Relaxed point defects in IZn3O6 (R3)

Each is one defect in a periodic cell, named by the atoms that it adds and removes. Nearby atoms may have rearranged, and its site needn't be the most stable one. Unless it was free, the lattice is the bulk crystal's, which may come from another functional.

One Zn vacancy (I8O48Zn23, charge -2), loosely relaxed in r2SCAN:
79
Lattice="0 0 -10.0299 -9.0763 5.2402 -3.3433 9.0763 5.2402 -3.3433" pbc="T T T"
O 0.364 8.939 -15.676
Zn -1.432 8.484 -14.682
O 2.94 8.021 -14.298
I -9.006 5.248 -13.364
I 0.002 5.274 -13.379
O -1.434 8.904 -12.783
O 3.49 4.304 -12.711
O -5.23 4.683 -12.744
Zn -3.592 5.753 -12.483
Zn 2.23 8.14 -12.39
O 0.247 3.738 -12.327
O -1.443 5.776 -12.281
O 1.168 6.25 -12.276
O 7.79 5.689 -12.206
Zn -1.417 3.087 -11.287
Zn -6.456 5.092 -11.284
Zn 2.613 5.172 -11.259
Zn -1.176 7.569 -11.306
O -3.206 7.23 -11.211
O -5.788 7.055 -11.111
O 3.271 7.059 -11.137
O -3.547 3.801 -10.951
O 0.612 9.021 -10.976
O 2.922 2.563 -10.878
O 5.387 3.781 -10.834
I -4.515 7.869 -10.022
O -1.376 3.582 -9.412
O -6.938 4.834 -9.437
O 2.174 4.816 -9.431
O -0.701 7.288 -9.445
Zn 5.886 4.546 -9.071
Zn 0.964 8.347 -9.055
O 1.285 0.973 -8.972
Zn 2.21 2.876 -9.031
Zn -3.196 4.321 -9.032
O -4.265 6.331 -8.992
O 4.808 6.338 -8.982
O 3.112 8.375 -8.923
I -0.034 5.211 -8.64
Zn -5.954 5.747 -7.981
Zn 3.126 5.733 -7.962
Zn -1.227 2.214 -7.95
Zn -1.895 7.748 -7.926
O -3.197 2.117 -7.837
O -4.688 4.17 -7.769
O 4.454 4.154 -7.757
O -1.165 9.667 -7.831
O 0.662 3.742 -7.624
O -1.61 5.399 -7.613
O 7.476 5.454 -7.597
O 0.937 6.529 -7.646
I -4.517 2.638 -6.699
O -0.74 2.07 -6.069
O -5.999 6.22 -6.137
O 3.062 6.238 -6.104
O -2.301 7.512 -6.089
Zn 0.94 3.115 -5.684
Zn -2.352 5.577 -5.666
Zn 1.339 7.108 -5.722
O 3.146 3.178 -5.567
O -3.384 3.614 -5.555
O 5.789 3.564 -5.62
Zn 6.708 5.497 -5.621
I -0.032 0.037 -5.302
I 4.514 7.785 -5.307
Zn -1.986 2.513 -4.583
Zn -5.629 4.942 -4.622
O -1.232 4.428 -4.479
O -7.683 4.623 -4.509
O 1.338 4.665 -4.518
Zn 3.422 4.925 -4.524
O -3.874 6.248 -4.386
O 5.069 6.226 -4.399
O -0.129 6.789 -4.427
O 0.956 1.35 -4.312
O -2.396 2.199 -2.723
Zn 1.396 1.902 -2.346
I 4.453 2.667 -1.955
O -0.078 1.53 -1.083

One Zn vacancy (I8O48Zn23, charge -4), loosely relaxed in r2SCAN:
79
Lattice="0 0 -10.0299 -9.0763 5.2402 -3.3433 9.0763 5.2402 -3.3433" pbc="T T T"
O 0.321 8.911 -15.628
Zn -1.482 8.473 -14.688
O 2.797 7.871 -14.292
O -5.197 4.72 -12.709
O -1.35 8.83 -12.736
O 3.257 4.331 -12.601
Zn -3.557 5.749 -12.522
O 7.723 5.637 -12.279
Zn 2.187 8.193 -12.34
O -1.604 5.458 -12.241
O 0.974 6.813 -11.759
Zn -1.406 3.149 -11.356
Zn -0.977 7.356 -11.411
Zn -6.426 5.129 -11.267
Zn 2.404 5.459 -11.285
O 3.525 7.118 -11.297
O -3.193 7.291 -11.3
O -5.8 7.081 -11.077
O 5.449 3.785 -10.84
O 3.013 2.449 -10.721
O -3.696 3.6 -10.721
O 0.655 9.405 -10.694
I -4.466 7.882 -10.055
O -1.282 3.575 -9.48
O 2.183 4.896 -9.457
O -0.762 7.25 -9.462
O -6.848 4.855 -9.41
O 4.903 6.309 -9.088
Zn 2.232 2.947 -8.995
Zn 5.957 4.446 -9.018
O -4.163 6.35 -9.032
Zn 0.892 8.339 -9.017
O 3.1 8.264 -8.953
O 1.223 0.956 -8.894
Zn -3.135 4.224 -8.935
I -0.026 5.231 -8.688
Zn -1.11 2.149 -8.06
Zn 3.191 5.834 -8.06
Zn -5.889 5.828 -7.98
Zn -1.957 7.717 -7.984
O -1.082 9.587 -7.883
O -3.047 2.378 -7.818
O 4.424 4.17 -7.788
O 0.699 3.721 -7.699
O 7.436 5.554 -7.666
O 0.886 6.552 -7.651
O -4.627 4.296 -7.607
O -1.583 5.34 -7.61
I -4.454 2.676 -6.689
I 0.087 10.429 -6.665
O -0.781 1.998 -6.155
O 3.1 6.357 -6.238
O -2.45 7.598 -6.178
O -6.037 6.233 -6.109
Zn 0.784 3.185 -5.733
O 5.868 3.611 -5.726
Zn 1.259 6.936 -5.688
Zn 6.746 5.472 -5.599
Zn -2.19 5.69 -5.62
O 3.267 3.139 -5.518
O -3.442 3.584 -5.402
I -0.001 0.102 -5.275
I 4.429 7.709 -5.236
O 1.378 4.791 -4.832
Zn -2.037 2.434 -4.559
O -1.142 4.26 -4.562
Zn -5.595 4.915 -4.613
O -0.445 6.679 -4.637
Zn 3.362 4.85 -4.489
O 0.968 1.534 -4.428
O -7.605 4.531 -4.4
O 4.948 6.084 -4.418
O -3.83 6.248 -4.44
I 0.002 5.194 -3.388
O -2.438 2.149 -2.652
Zn 1.369 1.901 -2.39
O 0.284 3.531 -2.352
I 4.41 2.7 -1.9
O -0.059 1.438 -1.082

One Zn vacancy (I8O48Zn23, charge -1, atomic moments summing to 0.9 μB), loosely relaxed in r2SCAN:
79
Lattice="0 0 -10.0299 -9.0763 5.2402 -3.3433 9.0763 5.2402 -3.3433" pbc="T T T"
Zn -1.45 8.501 -14.699
O 2.909 8.034 -14.318
I -9.017 5.255 -13.377
O -1.417 8.924 -12.798
O -5.208 4.684 -12.737
Zn -3.568 5.709 -12.414
Zn 2.239 8.152 -12.394
O 0.239 3.744 -12.325
O -1.434 5.794 -12.281
O 1.2 6.241 -12.331
O 7.775 5.687 -12.214
Zn -1.426 3.083 -11.271
Zn -6.452 5.09 -11.287
Zn 2.634 5.177 -11.291
Zn -1.171 7.582 -11.307
O 3.309 7.057 -11.171
O -3.198 7.26 -11.233
O -5.784 7.052 -11.129
O 0.627 8.977 -10.995
O -3.548 3.77 -10.934
O 2.91 2.514 -10.828
O 5.377 3.762 -10.788
O 2.167 4.822 -9.469
O -1.357 3.605 -9.387
O -6.927 4.853 -9.433
O -0.724 7.294 -9.439
O 1.273 0.951 -8.963
Zn 2.178 2.889 -9.004
Zn -3.201 4.265 -9.018
Zn 5.915 4.571 -9.037
O -4.235 6.348 -9.012
O 4.814 6.349 -8.991
Zn 0.945 8.347 -9.047
O 3.111 8.394 -8.946
I -0.024 5.24 -8.643
Zn 3.115 5.738 -7.98
Zn -5.922 5.811 -8.016
Zn -1.966 7.729 -7.951
Zn -1.185 2.201 -7.935
O -3.164 2.184 -7.841
O 4.44 4.166 -7.767
O -1.167 9.643 -7.834
O -4.698 4.205 -7.743
O 0.976 6.563 -7.672
O 0.675 3.768 -7.627
O -1.579 5.474 -7.572
O 7.497 5.452 -7.597
I -4.506 2.646 -6.705
I 4.559 2.635 -6.707
O 3.063 6.225 -6.108
O -5.868 6.356 -6.144
O -2.503 7.542 -6.093
O -0.694 2.073 -6.042
Zn 0.96 3.128 -5.694
Zn -2.388 5.525 -5.672
Zn 1.338 7.109 -5.724
O 0.313 8.913 -5.693
O 3.13 3.151 -5.582
O 5.757 3.588 -5.623
Zn 6.7 5.478 -5.614
O -3.391 3.619 -5.533
I 0.003 0.025 -5.29
I 4.497 7.76 -5.319
Zn -1.982 2.491 -4.566
Zn -5.641 4.911 -4.594
Zn 3.435 4.89 -4.555
O -1.247 4.413 -4.468
O -7.68 4.665 -4.544
O 1.345 4.666 -4.514
O -0.185 6.771 -4.477
O -3.887 6.232 -4.359
O 5.02 6.212 -4.37
O 1.024 1.292 -4.258
I -0.008 5.271 -3.363
O -2.419 2.17 -2.704
O 3.518 4.175 -2.694
Zn 1.393 1.941 -2.34
I 4.455 2.617 -1.86
O -0.088 1.537 -1.087

One I vacancy (I7O48Zn24, charge -1, atomic moments summing to 3.6 μB), loosely relaxed in r2SCAN:
79
Lattice="0 0 -10.0299 -9.0763 5.2402 -3.3433 9.0763 5.2402 -3.3433" pbc="T T T"
O 0.199 8.959 -15.662
Zn -1.41 8.363 -14.556
O 2.925 8.068 -14.339
I -0.007 5.254 -13.378
O 3.859 4.668 -12.791
O -5.216 4.65 -12.725
O -1.491 8.869 -12.733
Zn -3.532 5.743 -12.402
Zn 5.49 5.761 -12.419
O 1.262 6.166 -12.356
O 0.253 3.748 -12.283
O 7.646 5.84 -12.339
O -1.386 5.853 -12.259
Zn 2.025 8.073 -12.349
Zn -1.377 3.087 -11.254
Zn 2.624 5.129 -11.285
Zn -1.087 7.76 -11.253
Zn -6.565 5.092 -11.231
O -5.797 6.985 -11.163
O 3.359 7.055 -11.209
O -3.167 7.137 -11.074
O 2.95 2.842 -11.002
O 5.527 3.905 -11.014
O -3.547 3.88 -10.947
O 0.753 8.546 -10.902
I -4.549 7.836 -10.04
O -1.417 3.645 -9.396
O -6.926 4.7 -9.408
O 2.109 4.82 -9.443
O -0.765 7.293 -9.397
Zn 2.242 2.858 -9.075
O 4.734 6.286 -9.058
O 1.214 0.948 -8.992
Zn -3.206 4.553 -9.038
Zn 6.02 4.646 -9.008
Zn 1.053 8.251 -9.027
O -4.406 6.343 -8.92
O 3.169 8.378 -8.893
I -0.017 5.221 -8.667
Zn 3.159 5.655 -7.958
Zn -1.125 2.268 -7.881
O 4.437 4.043 -7.882
Zn -6.188 5.658 -7.937
Zn -1.982 7.737 -7.9
O -3.153 2.002 -7.839
O -1.278 9.665 -7.813
O -4.607 4.187 -7.709
O 0.982 6.533 -7.656
O 0.624 3.75 -7.65
O -1.594 5.462 -7.613
O 7.049 5.553 -7.591
I -4.509 2.628 -6.691
O -0.62 2.122 -6.058
O -6.025 6.159 -6.072
O 3.125 6.265 -6.121
O -2.425 7.423 -6.039
Zn 1.04 3.007 -5.682
O 3.096 3.268 -5.706
Zn -2.35 5.433 -5.687
Zn 6.641 5.446 -5.718
Zn 1.355 7.121 -5.725
O -3.275 3.494 -5.579
O 5.687 3.56 -5.577
Zn -1.821 2.28 -4.587
Zn -5.715 4.911 -4.566
Zn 3.355 4.944 -4.613
O -7.736 4.529 -4.452
O 1.314 4.646 -4.529
O -0.123 6.769 -4.458
O -1.287 4.401 -4.398
O 1.275 1.596 -4.315
O -3.962 6.343 -4.298
O 5.149 6.358 -4.327
I 9.071 5.238 -3.37
O -2.373 2.244 -2.712
Zn 1.373 1.979 -2.413
I 4.567 2.636 -2.003
I -4.552 2.652 -1.979
O -0.066 1.497 -1.141

One I vacancy (I7O48Zn24, charge -3, atomic moments summing to 1.8 μB), loosely relaxed in r2SCAN:
79
Lattice="0 0 -10.0299 -9.0763 5.2402 -3.3433 9.0763 5.2402 -3.3433" pbc="T T T"
O 0.155 8.948 -15.686
Zn -1.439 8.344 -14.574
O 2.849 8.033 -14.39
O -5.192 4.665 -12.77
O 3.789 4.669 -12.829
O -1.496 8.805 -12.747
O 1.285 6.209 -12.474
Zn 5.451 5.721 -12.399
O 7.661 5.878 -12.365
O 0.326 3.798 -12.253
Zn -3.531 5.746 -12.344
Zn 1.971 8.208 -12.304
O -1.367 5.834 -12.245
Zn -1.293 3.089 -11.271
Zn 2.6 5.183 -11.325
O 3.361 7.09 -11.265
Zn -6.5 5.105 -11.234
O -5.718 6.99 -11.239
Zn -1.018 7.714 -11.227
O 5.549 3.978 -11.078
O 2.951 2.788 -10.971
O -3.124 7.159 -11.048
O -3.704 3.945 -10.879
O 0.743 8.415 -10.858
I -4.537 7.851 -10.057
O -1.454 3.658 -9.457
O 2.169 4.875 -9.482
O -6.872 4.805 -9.42
O -0.937 7.114 -9.301
O 4.761 6.265 -9.132
O 1.252 0.914 -9.012
Zn 2.228 2.919 -9.041
Zn -3.216 4.546 -9.003
Zn 6.099 4.665 -8.997
Zn 1.002 8.165 -9.03
O -4.376 6.377 -8.907
O 3.149 8.281 -8.886
I -0.058 5.235 -8.632
Zn 3.194 5.66 -7.987
O -3.179 2.046 -7.902
Zn -1.156 2.33 -7.912
O 4.48 4.049 -7.912
Zn -6.191 5.734 -7.9
Zn -2.046 7.798 -7.901
O -1.29 9.704 -7.834
O 0.701 3.687 -7.717
O -4.635 4.206 -7.691
O 6.982 5.617 -7.55
O 0.936 6.547 -7.622
O -1.571 5.237 -7.507
I -4.518 2.625 -6.715
O -0.732 2.143 -6.093
O 3.136 6.2 -6.14
O -2.439 7.39 -6.085
O -5.786 6.102 -5.988
O 3.063 3.25 -5.791
Zn 0.98 2.88 -5.673
Zn 6.592 5.516 -5.694
Zn 1.384 7.103 -5.698
O -3.33 3.498 -5.556
O 5.629 3.619 -5.559
Zn -2.339 5.42 -5.649
I -4.507 7.824 -5.3
Zn -1.844 2.277 -4.56
O 1.258 4.618 -4.597
Zn -5.729 4.808 -4.571
Zn 3.296 4.897 -4.643
O -7.756 4.482 -4.469
O -0.189 6.722 -4.526
O -1.316 4.365 -4.35
O 5.187 6.386 -4.298
O 1.379 1.673 -4.228
O -3.794 6.459 -4.194
I -0.003 5.248 -3.366
O -2.397 2.394 -2.669
Zn 1.5 2.008 -2.376
I -4.551 2.663 -1.947
O -0.003 1.498 -1.159
I 0.004 0.003 -0.031

One I vacancy (I7O48Zn24, charge -2, atomic moments summing to 2.7 μB), loosely relaxed in r2SCAN:
79
Lattice="0 0 -10.0299 -9.0763 5.2402 -3.3433 9.0763 5.2402 -3.3433" pbc="T T T"
O 0.201 8.95 -15.671
Zn -1.412 8.356 -14.578
O 2.917 8.019 -14.365
I -0.016 5.257 -13.381
O 3.82 4.666 -12.803
O -1.494 8.853 -12.758
O -5.222 4.667 -12.733
Zn -3.541 5.744 -12.376
Zn 5.473 5.729 -12.408
O 1.263 6.2 -12.406
O 7.648 5.829 -12.33
O -1.388 5.871 -12.264
Zn 2.035 8.141 -12.342
O 0.265 3.788 -12.247
Zn 2.6 5.155 -11.305
Zn -1.056 7.767 -11.265
Zn -1.37 3.082 -11.247
Zn -6.53 5.087 -11.227
O -5.768 6.986 -11.188
O 3.351 7.069 -11.223
O -3.148 7.148 -11.064
O 2.939 2.815 -10.991
O 5.512 3.93 -11.03
O -3.571 3.891 -10.95
O 0.759 8.536 -10.902
I -4.543 7.84 -10.04
O 2.132 4.836 -9.463
O -1.429 3.626 -9.394
O -6.922 4.746 -9.415
O -0.794 7.306 -9.394
Zn 2.226 2.877 -9.054
O 4.743 6.28 -9.077
O 1.219 0.941 -8.98
Zn -3.205 4.545 -9.039
Zn 6.041 4.642 -9
Zn 1.028 8.253 -9.031
O -4.396 6.345 -8.923
O 3.162 8.357 -8.891
I -0.01 5.228 -8.673
Zn 3.168 5.654 -7.973
O -3.17 2.001 -7.859
Zn -1.138 2.281 -7.88
O 4.447 4.043 -7.887
Zn -6.201 5.68 -7.926
Zn -1.986 7.752 -7.905
O -1.277 9.678 -7.809
O 0.665 3.755 -7.675
O -4.607 4.186 -7.711
O 0.975 6.548 -7.66
O -1.58 5.433 -7.601
O 7.033 5.547 -7.573
I -4.514 2.626 -6.697
O -0.651 2.108 -6.071
O -5.956 6.145 -6.052
O 3.129 6.215 -6.128
O -2.43 7.418 -6.056
Zn 1.004 2.948 -5.666
O 3.079 3.244 -5.726
Zn -2.335 5.429 -5.687
Zn 6.644 5.467 -5.702
Zn 1.379 7.105 -5.716
O -3.284 3.494 -5.582
O 5.664 3.572 -5.558
I -4.521 7.859 -5.334
Zn -1.817 2.266 -4.582
Zn -5.715 4.89 -4.562
Zn 3.317 4.92 -4.619
O -7.74 4.534 -4.459
O 1.282 4.623 -4.544
O -0.147 6.745 -4.5
O -1.309 4.39 -4.375
O -3.922 6.374 -4.272
O 5.17 6.36 -4.319
O 1.292 1.63 -4.242
I -9.075 5.239 -3.359
O -2.345 2.261 -2.706
Zn 1.408 1.993 -2.367
I -4.55 2.634 -1.986
O -0.051 1.507 -1.12

One O vacancy (I8O47Zn24, charge +2), loosely relaxed in r2SCAN:
79
Lattice="0 0 -10.0299 -9.0763 5.2402 -3.3433 9.0763 5.2402 -3.3433" pbc="T T T"
O 0.212 8.974 -15.553
Zn -1.336 8.283 -14.484
O 2.872 8.352 -14.337
O 4.86 6.604 -14.086
O -5.286 4.695 -12.826
O 4.088 4.625 -12.605
Zn -3.581 5.656 -12.503
Zn 2.252 7.865 -12.522
O -0.758 8.694 -12.546
O -1.437 5.711 -12.356
Zn 5.63 5.813 -12.442
O 0.226 3.639 -12.338
O 7.657 5.816 -12.318
O 1.222 6.1 -12.219
Zn -1.413 2.954 -11.301
Zn -6.52 5.076 -11.259
O -3.232 7.151 -11.25
O 3.353 6.928 -11.193
Zn -1.207 7.349 -11.195
O -3.52 4.005 -11.11
Zn 2.617 4.979 -11.144
O -5.898 6.98 -10.947
O 5.979 7.01 -10.883
O 3.251 2.942 -10.803
O 5.849 3.721 -10.804
O 0.034 10.01 -10.348
I -4.492 7.863 -10.05
I 4.505 7.854 -10.042
O -1.486 3.604 -9.502
O -0.444 7.301 -9.435
O 1.969 4.591 -9.265
Zn 0.997 8.565 -9.251
Zn -3.147 4.628 -9.204
Zn 5.646 4.799 -9.177
O 3.026 8.649 -9.221
Zn 2.274 2.646 -9.126
O -7.195 4.61 -9.01
O 1.183 0.932 -8.892
O -4.289 6.353 -8.942
O 4.447 6.414 -8.863
I 9.014 5.248 -8.807
I -0.033 5.135 -8.596
O 7.143 5.749 -8.299
Zn -1.23 2.311 -8.072
O -4.53 4.005 -7.947
O 4.361 4.079 -7.85
Zn -5.836 5.547 -7.854
Zn -1.868 7.691 -7.93
Zn 2.981 5.602 -7.76
O -1.231 9.618 -7.784
O -1.724 5.528 -7.718
O 1.394 9.671 -7.671
O 0.205 3.521 -7.437
O 0.958 6.151 -7.389
I 0.027 10.442 -6.69
O -6.19 6.312 -6.157
Zn 7.147 5.272 -6.11
O 3.09 6.376 -5.955
O -2.359 7.476 -6.049
Zn 1.244 3.27 -5.787
O 5.959 3.529 -5.81
Zn -2.302 5.476 -5.739
Zn 1.32 7.237 -5.702
O -3.378 3.545 -5.588
O 3.289 3.333 -5.547
I -4.369 7.891 -5.28
O 0.506 1.793 -4.73
O -1.144 4.321 -4.575
Zn -5.755 5.066 -4.645
Zn -2.045 2.527 -4.46
O 1.482 4.632 -4.388
Zn 3.482 5.036 -4.434
O -3.869 6.218 -4.419
O -0.093 6.691 -4.431
I 0.038 5.178 -3.353
Zn 1.11 1.805 -2.775
O -2.364 1.942 -2.653
I -4.586 2.685 -1.984
O 0.012 1.447 -1.121

One O vacancy (I8O47Zn24, charge -2), loosely relaxed in r2SCAN:
79
Lattice="0 0 -10.0299 -9.0763 5.2402 -3.3433 9.0763 5.2402 -3.3433" pbc="T T T"
O 0.295 9.068 -15.61
Zn -1.351 8.432 -14.6
O 2.857 8.017 -14.395
O -5.231 4.683 -12.832
O 3.782 4.806 -12.7
O -1.334 8.697 -12.653
Zn 5.521 5.728 -12.459
Zn -3.561 5.648 -12.381
Zn 2.265 8.282 -12.397
O 7.618 5.792 -12.328
O 0.627 3.733 -12.193
O -1.578 5.403 -12.107
O 1.389 6.751 -11.761
Zn -1.33 3.359 -11.366
Zn -6.576 5.093 -11.398
Zn 2.333 5.075 -11.359
Zn -1.044 7.264 -11.325
O -5.775 6.951 -11.137
O -3.175 7.147 -11.134
O -3.735 3.825 -10.896
O 5.623 3.944 -10.938
O 3.084 2.737 -10.824
O 0.772 9.334 -10.735
I 4.364 7.615 -10.072
I -4.522 7.763 -10.004
O -7.094 4.956 -9.52
O -1.446 3.666 -9.431
O 2.248 4.915 -9.416
O -0.684 7.263 -9.423
O 1.157 1.081 -9.036
Zn 2.321 2.963 -8.974
Zn -3.342 4.211 -8.983
Zn 0.982 8.28 -9.022
Zn 6.018 4.433 -8.904
O -4.282 6.222 -8.932
O 2.987 8.156 -8.767
O 5.15 6.353 -8.737
I -0.005 5.25 -8.621
O -3.254 2.095 -8.025
Zn -1.213 2.308 -7.986
O -5.135 3.822 -8.046
Zn -5.996 5.709 -7.956
Zn -1.976 7.739 -7.998
Zn 3.273 5.711 -7.941
O 4.408 4.002 -7.826
O -1.247 9.637 -7.813
O 0.667 3.709 -7.668
O -1.578 5.444 -7.576
O 0.928 6.523 -7.578
O 7.454 5.426 -7.52
O -0.886 2.066 -6.115
O -5.952 6.172 -6.069
O 3.164 6.161 -6.084
O -2.459 7.628 -6.13
O -3.639 3.637 -5.845
Zn 0.768 3.108 -5.712
Zn 1.397 7.03 -5.68
O 3.136 3.059 -5.571
O 5.712 3.534 -5.618
Zn -2.027 5.737 -5.644
Zn 6.911 5.708 -5.63
I 4.522 7.829 -5.352
I -0.012 0.045 -5.205
I -4.457 7.867 -5.226
O -0.304 6.703 -4.759
Zn -2.266 2.467 -4.73
O 1.368 4.631 -4.658
Zn -5.652 4.781 -4.7
Zn 3.412 4.827 -4.601
O -1.193 4.314 -4.503
O -7.737 4.627 -4.482
O 0.946 1.484 -4.353
O 5.223 6.294 -4.399
O -3.705 6.385 -4.305
I 0.05 5.243 -3.407
O -2.408 2.413 -2.761
Zn 1.416 1.885 -2.364
O -0.221 1.481 -1.23
I -0.002 0.04 -0.038

One O vacancy (I8O47Zn24, charge -1, atomic moments summing to 0.9 μB), loosely relaxed in r2SCAN:
79
Lattice="0 0 -10.0299 -9.0763 5.2402 -3.3433 9.0763 5.2402 -3.3433" pbc="T T T"
O 0.319 9.037 -15.655
Zn -1.343 8.489 -14.587
O 2.922 8.081 -14.413
I 0.067 5.277 -13.375
O -5.214 4.656 -12.868
O 3.855 4.756 -12.743
O -1.401 8.757 -12.663
Zn 5.552 5.73 -12.477
Zn 2.205 8.245 -12.474
Zn -3.577 5.674 -12.387
O 7.645 5.767 -12.277
O 0.608 3.755 -12.17
O 1.422 6.472 -12.209
O -1.499 5.556 -12.097
Zn 2.413 4.91 -11.37
Zn -6.569 5.082 -11.421
Zn -1.328 3.352 -11.328
O -5.795 6.951 -11.161
Zn -1.203 7.411 -11.247
O -3.216 7.129 -11.107
O -3.656 3.88 -10.963
O 3.029 2.772 -10.892
O 5.562 3.952 -10.913
O 0.75 9.094 -10.904
I 4.367 7.584 -10.067
I -4.573 7.747 -9.982
O -7.144 4.939 -9.559
O -1.46 3.683 -9.401
O 2.263 4.947 -9.438
O -0.691 7.287 -9.399
O 1.172 1.067 -9.048
Zn 2.312 2.988 -8.976
Zn -3.398 4.169 -9.008
Zn 0.955 8.317 -9.016
Zn 5.964 4.477 -8.902
O -4.355 6.181 -8.947
O 2.946 8.105 -8.79
O 5.175 6.364 -8.714
I 9.052 5.25 -8.564
I -0.027 5.261 -8.582
O -5.224 3.734 -8.089
O -3.245 2.099 -8.024
Zn -1.198 2.316 -7.955
Zn -6.034 5.648 -7.958
Zn -1.98 7.753 -7.964
Zn 3.241 5.729 -7.921
O 4.384 4.002 -7.79
O -1.271 9.665 -7.805
O 0.68 3.722 -7.658
O 7.499 5.363 -7.463
O -1.586 5.465 -7.539
O 0.918 6.522 -7.534
O -0.837 2.103 -6.076
O -5.904 6.139 -6.075
O 3.173 6.167 -6.064
O -2.384 7.647 -6.071
O -3.691 3.655 -5.863
Zn 0.835 3.102 -5.682
Zn 1.433 7.074 -5.666
O 3.059 3.05 -5.577
O 5.644 3.487 -5.556
Zn -2.022 5.763 -5.609
Zn 6.933 5.763 -5.625
I -4.442 7.868 -5.238
Zn -2.232 2.556 -4.744
Zn -5.599 4.724 -4.744
O 1.371 4.649 -4.585
Zn 3.425 4.837 -4.613
O -0.176 6.79 -4.553
O -1.226 4.397 -4.487
O -7.751 4.679 -4.544
O 5.269 6.348 -4.401
O 0.975 1.359 -4.288
O -3.712 6.407 -4.274
O -2.372 2.461 -2.781
Zn 1.445 1.807 -2.309
I -4.516 2.616 -2.051
O -0.225 1.515 -1.196
I 0.001 0.041 -0.038

One interstitial Zn atom (I8O48Zn25, charge +2), loosely relaxed in r2SCAN:
81
Lattice="0 0 -10.0299 -9.0763 5.2402 -3.3433 9.0763 5.2402 -3.3433" pbc="T T T"
O 0.225 8.955 -15.599
Zn -1.441 8.317 -14.578
O 2.865 8.017 -14.336
O -5.381 4.586 -12.76
O 3.821 4.645 -12.755
O -1.443 8.792 -12.653
O 0.405 3.708 -12.354
Zn -3.754 5.678 -12.402
Zn 2.254 8.024 -12.413
O -1.441 5.533 -12.318
Zn 5.449 5.682 -12.334
O 7.636 5.78 -12.318
O 1.126 6.237 -12.235
Zn -1.398 3.524 -11.357
Zn -1.187 7.279 -11.423
Zn 2.546 5.041 -11.261
Zn -6.599 5.04 -11.244
O -3.217 7.056 -11.16
O -5.825 6.93 -11.096
O 3.279 6.98 -11.111
O 5.602 3.888 -11.038
O 3.016 2.88 -10.905
O -3.711 4.006 -10.923
O 0.582 9.274 -10.754
I -4.536 7.791 -10.044
I 4.551 7.825 -10.017
Zn -1.35 9.28 -9.784
O -0.745 7.425 -9.501
O -1.384 3.63 -9.445
O -6.985 4.726 -9.368
O 2.066 4.79 -9.362
Zn 5.885 4.456 -9.121
O 1.192 0.972 -8.998
Zn 2.288 2.826 -9.042
Zn -3.191 4.475 -9.016
O 4.825 6.278 -8.987
Zn 1.118 8.136 -9.003
O -4.302 6.334 -8.883
O 3.135 8.333 -8.886
I 0.004 5.167 -8.648
Zn -1.168 2.264 -7.969
O -3.199 1.994 -7.855
O 4.423 3.99 -7.903
Zn 3.188 5.64 -7.925
Zn -5.962 5.683 -7.9
Zn -2.093 7.495 -7.885
O -4.677 4.101 -7.755
O -1.352 9.643 -7.777
O -1.654 5.426 -7.666
O 0.561 3.716 -7.611
O 7.571 5.616 -7.568
O 0.922 6.526 -7.627
I 0.008 10.44 -6.672
O -0.711 2 -6.105
O 3.156 6.239 -6.107
O -6.043 6.234 -6.03
O -2.422 7.355 -6.014
Zn 0.954 3.144 -5.696
O 5.828 3.494 -5.72
Zn -2.361 5.41 -5.691
Zn 1.373 7.067 -5.711
O 3.169 3.217 -5.637
O -3.335 3.552 -5.592
I 0.071 0.091 -5.375
I -4.544 7.825 -5.312
Zn 6.918 6.121 -5.117
Zn -1.948 2.472 -4.593
O -1.08 4.353 -4.596
Zn -5.764 4.907 -4.605
Zn 3.482 4.942 -4.613
O 1.103 1.433 -4.457
O -7.79 4.502 -4.478
O 1.446 4.697 -4.537
O -0.113 6.765 -4.415
O -3.973 6.3 -4.275
O 5.168 6.447 -4.235
I 0.076 5.219 -3.406
O -2.371 2.532 -2.705
Zn 1.298 1.863 -2.44
I -4.608 2.694 -1.976
O -0.185 1.431 -1.179

One interstitial Zn atom (I8O48Zn25, charge +4), loosely relaxed in r2SCAN:
81
Lattice="0 0 -10.0299 -9.0763 5.2402 -3.3433 9.0763 5.2402 -3.3433" pbc="T T T"
O 0.25 8.951 -15.691
Zn -1.268 8.488 -14.456
O 2.785 8.032 -14.32
O -4.202 6.42 -14.084
O -5.355 4.463 -12.794
O -1.444 8.921 -12.568
Zn 5.616 5.598 -12.357
O 0.379 3.747 -12.317
Zn -3.737 5.631 -12.289
O -1.438 5.586 -12.308
O 1.129 6.256 -12.275
Zn 2.263 8.119 -12.335
O 7.73 5.796 -12.216
Zn -1.109 7.334 -11.412
Zn -1.398 3.499 -11.316
Zn -6.604 5.011 -11.295
O -5.721 6.852 -11.25
O 3.348 6.895 -11.189
O -3.167 7.153 -11.196
O 5.774 3.815 -11.081
Zn 2.346 5.146 -11.128
O 3.066 3.229 -10.961
O -3.766 4.01 -10.898
O 0.787 8.974 -10.949
I -4.561 7.809 -10.157
I 4.563 7.79 -10.028
Zn -1.51 9.286 -9.719
O -0.862 7.511 -9.46
O -1.404 3.668 -9.398
O -6.889 4.845 -9.406
O 1.927 4.726 -9.271
Zn 5.841 4.467 -9.151
O 1.273 0.971 -9.067
Zn 2.32 2.782 -9.121
Zn -3.22 4.41 -9.026
O 4.777 6.246 -8.983
Zn 1.044 8.197 -9.022
O 3.126 8.363 -8.954
O -4.207 6.398 -8.934
I -0.049 5.204 -8.607
I -8.879 5.26 -8.641
O 4.325 3.985 -8.017
Zn -5.845 5.803 -7.955
Zn -2.388 7.398 -8.028
Zn -1.127 2.292 -7.859
Zn 3.12 5.667 -7.922
O -3.155 1.959 -7.823
O -4.685 4.097 -7.747
O 0.959 6.587 -7.67
O -1.701 5.525 -7.617
O 0.384 3.802 -7.493
O 7.849 5.616 -7.357
O -3.03 7.139 -6.176
O 3.133 6.221 -6.094
O -0.59 1.957 -5.985
O -5.799 6.59 -6.032
O 3.075 3.135 -5.775
O 5.669 3.633 -5.769
Zn -2.354 5.249 -5.766
Zn 0.997 3.143 -5.672
Zn 1.342 7.035 -5.721
O -3.317 3.475 -5.564
I 4.397 7.905 -5.269
I -4.526 7.827 -5.24
Zn 6.827 6.127 -5.053
Zn 3.568 4.824 -4.747
O -1.086 4.322 -4.575
O -7.795 4.655 -4.62
Zn -5.735 4.886 -4.624
Zn -1.884 2.411 -4.512
O 1.477 4.705 -4.485
O -0.217 6.757 -4.484
O 7.658 4.451 -4.352
O 1.286 1.284 -4.317
O 5.056 6.345 -4.125
I 0.049 5.229 -3.409
O 4.322 4.028 -3.074
O -2.406 2.519 -2.656
Zn 1.219 1.918 -2.457
O -0.219 1.518 -1.129
I 0.013 0.011 -0.019
